Relaxed surfaces of PdPt4 (I4/m)

Miller indices refer to the conventional cell with roughly a = 6.2 Å, c = 3.9 Å. A slab's termination, or an adsorbate's site, needn't be the most stable one. Unless it was free, the lattice is the bulk crystal's, which may come from another functional.

A (121) slab (5 Pd and 20 Pt atoms, net moment 9 μB), relaxed in r2SCAN:
25
Lattice="4.8149 0 0 2.4124 6.9525 0 0 0 23.3839" pbc="T T F"
Pd 4.019 1.391 7.088
Pt 1.612 2.782 7.172
Pt 4.025 4.188 7.159
Pt 6.434 5.529 7.172
Pt 4.016 6.938 7.174
Pt 3.218 0.013 9.425
Pt 0.791 1.38 9.424
Pt 3.212 2.778 9.421
Pd 5.626 4.175 9.467
Pt 3.224 5.554 9.457
Pd 0 0 11.692
Pt 2.408 1.385 11.674
Pt 4.809 2.783 11.677
Pt 2.418 4.169 11.707
Pt 4.819 5.567 11.71
Pt 4.003 1.399 13.926
Pd 1.601 2.778 13.917
Pt 4.015 4.175 13.963
Pt 6.436 5.573 13.96
Pt 4.01 6.94 13.959
Pt 3.212 0.015 16.21
Pt 0.794 1.423 16.212
Pt 3.202 2.765 16.225
Pt 5.615 4.17 16.212
Pd 3.208 5.562 16.296

A (231) slab (14 Pd and 56 Pt atoms, net moment 7.7 μB), relaxed in r2SCAN:
70
Lattice="9.6297 0 0 -0.7941 9.9971 0 0 0 25.3319" pbc="T T F"
Pd -0.745 9.77 7.317
Pt 1.658 8.432 7.692
Pt 6.53 8.448 7.697
Pt 8.923 7.114 7.867
Pt 4.115 7.211 7.913
Pt 1.702 5.824 8.088
Pt 6.506 5.839 8.115
Pt 8.931 4.513 8.38
Pt 4.109 4.551 8.402
Pd 6.524 3.189 8.546
Pd 1.716 3.188 8.556
Pt 4.123 1.922 8.948
Pt 8.917 1.86 8.908
Pt 6.532 0.541 9.213
Pt 1.756 0.563 9.261
Pt 3.375 9.283 9.566
Pt 8.127 9.201 9.782
Pt 0.862 7.823 10.124
Pt 5.66 7.82 10.125
Pd 8.055 6.441 10.382
Pd 3.229 6.476 10.374
Pt 0.826 5.075 10.601
Pt 5.632 5.069 10.611
Pt 3.214 3.708 10.902
Pt 8.043 3.694 10.859
Pt 0.841 2.388 11.154
Pt 5.656 2.392 11.156
Pt 3.261 1.035 11.535
Pt 8.062 1.059 11.556
Pd 0.066 9.747 11.938
Pd 4.864 9.747 11.898
Pt 2.465 8.386 12.23
Pt 7.268 8.374 12.251
Pt 0.034 7.002 12.537
Pt 4.839 6.986 12.549
Pt 2.399 5.6 12.783
Pt 7.204 5.584 12.795
Pt -0.031 4.212 13.081
Pt 4.772 4.2 13.102
Pd 2.373 2.839 13.434
Pd 7.171 2.839 13.394
Pt -0.03 1.53 13.776
Pt 4.77 1.554 13.797
Pt 2.375 0.197 14.175
Pt 7.19 0.201 14.178
Pt 4.023 8.878 14.43
Pt 8.824 8.892 14.473
Pt 1.605 7.517 14.721
Pt 6.411 7.511 14.731
Pd 8.812 6.145 14.949
Pd 4.008 6.11 14.958
Pt 1.577 4.766 15.207
Pt 6.376 4.763 15.208
Pt 8.74 3.385 15.549
Pt 3.862 3.303 15.766
Pt 1.5 2.048 16.119
Pt 6.276 2.026 16.071
Pt 3.908 0.667 16.384
Pt 8.744 0.729 16.424
Pd 0.713 9.397 16.786
Pd 5.522 9.398 16.776
Pt 3.128 8.035 16.93
Pt 7.936 8.073 16.952
Pt 0.731 6.747 17.216
Pt 5.535 6.762 17.244
Pt 3.122 5.375 17.419
Pt 7.944 5.472 17.465
Pt 0.707 4.138 17.635
Pt 5.579 4.154 17.64
Pd 7.983 2.816 18.015

A (110) slab (6 Pd and 24 Pt atoms, net moment 4.2 μB), relaxed in r2SCAN:
30
Lattice="4.8149 0 0 1.5983 7.1835 0 0 0 27.4633" pbc="T T F"
Pd 0.038 0.013 7.329
Pt 4.007 6.139 8.147
Pt 0.769 2.471 8.172
Pt 3.126 1.47 8.827
Pt 1.564 4.942 8.792
Pt 3.925 3.925 9.654
Pt 0.756 0.329 9.848
Pt 1.59 2.898 10.686
Pt 4.822 6.436 10.701
Pd 4 1.827 11.528
Pd 2.435 5.366 11.536
Pt 1.594 0.72 12.402
Pt 4.826 4.309 12.423
Pt 2.405 3.234 13.301
Pt 5.609 6.823 13.285
Pt 4.812 2.154 14.162
Pt 3.207 5.748 14.179
Pt 2.392 1.079 15.04
Pt 5.624 4.667 15.062
Pd 4.782 0.022 15.928
Pd 3.217 3.561 15.936
Pt 0.812 2.489 16.778
Pt 3.994 6.135 16.762
Pt 1.647 5.059 17.615
Pt 3.292 1.462 17.809
Pt 4.091 3.918 18.636
Pt 0.839 0.446 18.671
Pt 1.633 2.916 19.291
Pt 4.809 6.432 19.317
Pd 2.364 5.374 20.135

A (101) slab (8 Pd and 32 Pt atoms), relaxed in r2SCAN:
40
Lattice="6.2147 0 0 0 7.3559 0 0 0 27.5794" pbc="T T F"
Pd 6.145 0.064 7.316
Pt 0.571 2.718 7.973
Pt 3.712 6.413 7.988
Pt 1.258 5.325 8.447
Pt 4.337 1.694 8.459
Pt 4.952 4.301 8.939
Pt 1.9 0.628 9.037
Pt 2.545 3.257 9.684
Pt 5.616 6.857 9.876
Pd 0.006 2.132 10.515
Pd 3.103 5.805 10.524
Pt 3.703 1.087 11.119
Pt 0.63 4.719 11.126
Pt 1.243 0.014 11.808
Pt 4.348 3.697 11.777
Pt 1.892 2.643 12.445
Pt 4.994 6.309 12.475
Pt 5.588 1.586 13.116
Pt 2.489 5.26 13.124
Pd 3.099 0.55 13.788
Pd 0.009 4.194 13.792
Pt 3.734 3.158 14.463
Pt 0.618 6.84 14.456
Pt 1.215 2.101 15.134
Pt 4.328 5.79 15.104
Pt 4.974 1.047 15.802
Pt 1.864 4.73 15.771
Pt 2.478 0.025 16.453
Pt 5.619 3.657 16.461
Pd 3.102 2.612 17.064
Pd 0.004 6.295 17.055
Pt 3.706 5.243 17.703
Pt 0.562 1.487 17.896
Pt 1.208 4.116 18.542
Pt 4.37 0.443 18.641
Pt 4.985 3.05 19.121
Pt 1.849 6.775 19.132
Pt 2.537 2.026 19.607
Pt 5.61 5.687 19.591
Pd 3.177 4.68 20.263
